Relaxed structures from a DFT study of the reaction H2* + O* → OH* + H* on Ru(10-15) precovered with 8.9 O per nm²

They can include metastable forms and reference structures, such as a clean host or a free molecule. Learned potentials proposed many of the starting structures, and made any amorphous part.

A slab (O12Ru80), relaxed in rev-vdW-DF2 with the first 40 atoms held:
92
Lattice="12.5651 0 0 -1.1695 10.7792 0 0 0 22.5" pbc="T T F"
Ru 6.883 0.747 6
Ru 6.591 3.442 6
Ru 6.299 6.136 6
Ru 6.006 8.831 6
Ru 0.308 0.034 6.134
Ru 0.016 2.728 6.134
Ru -0.276 5.423 6.134
Ru -0.569 8.118 6.134
Ru 4.544 1.856 6.804
Ru 4.252 4.551 6.804
Ru 3.96 7.246 6.804
Ru 3.667 9.941 6.804
Ru 10.535 1.143 6.937
Ru 10.242 3.838 6.937
Ru 9.95 6.533 6.937
Ru 9.657 9.227 6.937
Ru 2.498 0.271 7.607
Ru 2.205 2.966 7.607
Ru 1.913 5.661 7.607
Ru 1.621 8.355 7.607
Ru 8.196 2.252 7.741
Ru 7.903 4.947 7.741
Ru 7.611 7.642 7.741
Ru 7.318 10.337 7.741
Ru 0.159 1.381 8.411
Ru -0.134 4.075 8.411
Ru -0.426 6.77 8.411
Ru -0.718 9.465 8.411
Ru 6.149 0.667 8.544
Ru 5.857 3.362 8.544
Ru 5.564 6.057 8.544
Ru 5.272 8.752 8.544
Ru 10.385 2.49 9.214
Ru 10.092 5.185 9.214
Ru 9.8 7.88 9.214
Ru 9.508 10.574 9.214
Ru 3.81 1.777 9.348
Ru 3.518 4.471 9.348
Ru 3.225 7.166 9.348
Ru 2.933 9.861 9.348
Ru 8.337 0.909 9.987
Ru 8.048 3.594 9.997
Ru 7.747 6.288 9.992
Ru 7.498 8.998 10.025
Ru 1.783 0.197 10.126
Ru 1.487 2.889 10.145
Ru 1.169 5.585 10.111
Ru 0.909 8.272 10.138
Ru 5.977 2.003 10.809
Ru 5.678 4.721 10.819
Ru 5.395 7.4 10.81
Ru 5.109 10.1 10.797
Ru 11.982 1.306 10.916
Ru 11.677 3.99 10.936
Ru 11.393 6.684 10.931
Ru 11.072 9.385 10.926
Ru 3.922 0.425 11.616
Ru 3.656 3.1 11.605
Ru 3.405 5.824 11.618
Ru 3.062 8.54 11.616
Ru 9.684 2.414 11.834
Ru 9.383 5.098 11.827
Ru 9.083 7.849 11.767
Ru 8.806 10.455 11.779
Ru 1.69 1.555 12.349
Ru 0.781 9.615 12.343
Ru 1.347 4.2 12.426
Ru 1.044 6.97 12.418
Ru 7.517 0.788 12.5
Ru 7.217 3.506 12.497
Ru 6.921 6.234 12.514
Ru 6.66 8.91 12.458
O 9.352 0.922 13.217
Ru 11.93 2.656 13.158
Ru 11.613 5.342 13.183
O 8.745 6.492 13.202
Ru 11.313 8.071 13.159
Ru 11.059 10.725 13.153
O 9.009 3.7 13.264
O 2.331 5.708 13.268
Ru 5.323 1.93 13.362
Ru 5.081 4.613 13.369
Ru 4.776 7.37 13.361
Ru 4.436 10.04 13.353
O 0.651 1.419 14.049
O 0.263 4.101 14.145
O -0.064 6.838 14.124
O -0.226 9.519 14.076
O 5.314 0.578 14.712
O 5.081 3.267 14.718
O 4.872 5.987 14.684
O 4.522 8.689 14.713
